Relaxed surfaces of Cu2Pa4O11 (C2/c)

Miller indices refer to the conventional cell with roughly a = 11.8 Å, b = 6.8 Å, c = 13.5 Å, beta = 107.0°. A slab's termination, or an adsorbate's site, needn't be the most stable one. Unless it was free, the lattice is the bulk crystal's, which may come from another functional.

A (11-1) slab (8 Cu, 44 O and 16 Pa atoms), relaxed in r2SCAN+U with the first 26 atoms held:
68
Lattice="6.8807 0 0 0.3307 13.8191 0 0 0 26.3618" pbc="T T F"
O 0.767 0.986 11.192
O 2.637 7.88 11.151
Cu 1.646 2.411 12.027
O 5.115 5.821 12.004
Pa 2.412 5.853 11.985
Cu 1.811 9.32 12.027
Cu 5.251 9.32 12.027
Pa 1.21 12.787 12.069
O 5.388 12.819 12.05
O 2.525 3.835 12.862
O 0.985 10.761 12.904
O 0.858 6.268 13.458
O 2.744 13.159 13.525
O 5.831 8.587 13.648
O 3.422 6.583 13.817
O 4.303 1.644 13.91
O 7.084 13.52 13.912
Pa 5.632 6.421 14
Pa 4.848 13.36 14.105
O 5.299 4.343 14.653
O 5.286 11.363 14.677
Pa 3.341 3.214 14.881
Cu 6.781 3.214 14.881
Pa 6.947 10.124 14.881
O 1.383 2.085 15.11
O 1.727 8.884 15.086
O 4.231 4.582 8.09
O 6.419 11.705 8.098
O 3.594 11.693 8.193
O 0.906 0.211 8.292
O 0.155 4.006 8.295
O 2.448 6.865 8.286
Pa 2.227 4.72 8.567
Pa 1.51 11.83 8.593
O 1.847 9.68 8.888
O 2.126 2.641 9.239
Pa 3.465 8.473 9.194
O 5.077 0.449 9.346
Pa 0.042 1.789 9.254
O 5.096 7.168 9.323
Cu 3.587 1.533 9.391
Pa 5.586 5.125 9.829
Pa 4.959 12.145 9.829
O 3.411 4.867 10.392
O 0.913 5.489 10.374
O 4.644 9.998 10.377
O 7.131 11.824 10.428
O 5.834 3.123 10.454
O 2.764 12.445 10.514
Pa 2.219 6.91 15.731
Pa 0.988 0.06 15.777
O 6.833 6.575 15.816
O 2.457 4.784 15.896
O 3.569 13.75 15.855
O 1.232 11.734 16.086
O 4.295 7.161 16.381
O 5.784 0.181 16.545
O 6.153 9.37 16.867
O 4.077 2.479 16.988
Cu 2.72 11.563 17.235
Cu 5.148 10.757 17.541
Pa 3.985 0.463 17.725
Cu 4.952 3.962 17.687
O 1.322 7.346 17.691
Pa 6.076 7.283 17.653
O 1.91 0.573 17.787
O 4.234 12.205 18.207
O 5.708 5.477 18.377

A (100) slab (8 Cu, 44 O and 16 Pa atoms), relaxed in r2SCAN+U with the first 24 atoms held:
68
Lattice="6.8309 0 0 0 14.0111 0 0 0 26.4162" pbc="T T F"
O 3.42 1.626 11.986
Pa 6.052 1.626 11.986
Cu 3.415 5.129 11.986
Pa 0.779 8.632 11.986
O 3.411 8.632 11.986
Cu 3.415 12.135 11.986
O 5.827 3.48 12.995
O 1.004 10.486 12.995
O 0.798 1.114 13.421
O 6.033 8.119 13.421
O 4.077 5.802 13.61
O 2.754 12.808 13.61
O 5.066 0.799 13.832
O 1.765 7.804 13.832
Pa 2.863 0.964 13.989
Pa 3.968 7.97 13.989
O 3.177 3.05 14.626
O 3.654 10.056 14.626
Cu 1.708 4.191 14.822
Pa 5.123 4.191 14.822
Pa 1.708 11.197 14.822
Cu 5.123 11.197 14.822
O 0.239 5.332 15.018
O 6.592 12.338 15.018
O 4.313 2.813 8.073
O 2.518 9.819 8.073
O 6.09 0.568 8.259
O 1.507 3.429 8.277
O 0.741 7.574 8.259
O 5.324 10.435 8.277
Pa 6.313 2.81 8.581
Pa 0.518 9.816 8.581
O 6.392 5.004 9.053
O 0.439 12.009 9.053
Pa 1.555 5.932 9.192
Pa 5.276 12.938 9.192
O 3.37 0.231 9.256
Cu 4.933 6.118 9.264
O 3.461 7.237 9.256
Cu 1.897 13.124 9.264
Pa 2.956 2.361 9.827
Pa 3.875 9.366 9.827
O 0.786 2.017 10.333
O 6.045 9.022 10.333
O 5.104 2.762 10.385
O 2.698 4.473 10.416
O 1.727 9.767 10.385
O 4.132 11.479 10.416
O 1.035 6.752 11.021
O 5.796 13.757 11.021
Pa 6.172 0.366 15.715
O 1.588 0.469 15.688
Pa 0.659 7.371 15.715
O 5.243 7.475 15.688
O 6.192 2.594 15.946
O 0.639 9.6 15.946
O 4.117 0.272 16.319
O 2.714 7.277 16.319
O 4.5 5.025 16.708
O 2.331 12.03 16.708
Cu 0.906 2.674 17.057
Cu 5.924 9.679 17.057
O 6.685 6.84 17.613
Pa 4.511 6.922 17.603
O 0.146 13.846 17.613
Pa 2.32 13.928 17.603
O 2.217 1.807 18.12
O 4.614 8.813 18.12

A (110) slab (8 Cu, 44 O and 16 Pa atoms), relaxed in r2SCAN+U with the first 28 atoms held:
68
Lattice="6.8807 0 0 -3.06 13.4801 0 0 0 27.2243" pbc="T T F"
Pa 2.165 1.077 11.575
O -0.071 0.851 11.682
O 1.727 3.128 11.902
O 4.269 1.013 12.185
Pa 0.066 4.337 12.242
Cu 1.976 11.078 12.242
O 2.744 7.661 12.299
O 5.286 5.547 12.582
O 0.203 7.824 12.801
Pa 4.848 7.598 12.909
O 4.634 9.586 13.623
O 2.855 12.014 13.602
O 1.625 0.697 13.665
Pa 5.803 0.734 13.662
O 6.028 2.923 13.764
O 1.182 5.207 14.01
Pa 1.381 7.319 14.608
O 3.591 7.094 14.706
O 1.714 9.477 14.897
O 4.249 0.486 15.171
Cu 1.761 3.857 15.168
Cu 5.202 3.857 15.168
O -0.726 7.228 15.164
Cu 0.231 10.597 15.168
Pa 3.672 10.597 15.168
O -1.251 11.717 15.439
O -0.068 0.62 15.63
Pa 2.142 0.395 15.727
Pa 2.578 1.554 7.928
O 4.764 1.569 7.887
O 2.131 3.472 7.948
O -0.344 12.876 7.972
O 5.293 6.445 8.386
Pa 4.906 8.326 8.844
O 0.11 9.083 8.832
O 0.806 1.21 9.182
Cu 1.523 4.672 9.239
O -1.992 10.509 9.171
Cu 5.62 4.87 9.294
O 2.856 8.109 9.431
Pa 0.08 11.35 9.421
Cu 3.451 11.571 9.503
O 1.974 12.626 9.638
Pa 5.601 1.314 9.825
O 3.362 1.755 9.898
O 5.917 3.403 10.438
O 0.949 5.795 10.663
O -1.34 7.979 10.818
Pa 1.207 7.968 10.772
O -0.723 12.513 10.923
O 1.04 10.133 11.007
O 2.287 2.575 16.381
O 4.243 4.791 16.387
O 2.708 11.64 16.601
Pa 4.555 6.93 16.697
O 1.976 6.966 16.654
O 4.607 9.085 16.779
Pa 5.334 0.232 17.364
O 0.13 13.426 17.485
Cu -0.59 9.219 17.674
Pa 3.223 3.736 18.003
O -0.724 6.369 17.981
O 4.641 2.381 18.19
O 6.781 0.235 18.522
O 1.366 4.483 18.509
O 3.403 6.022 18.59
Pa 1.243 6.668 18.625
O 0.851 8.604 18.721
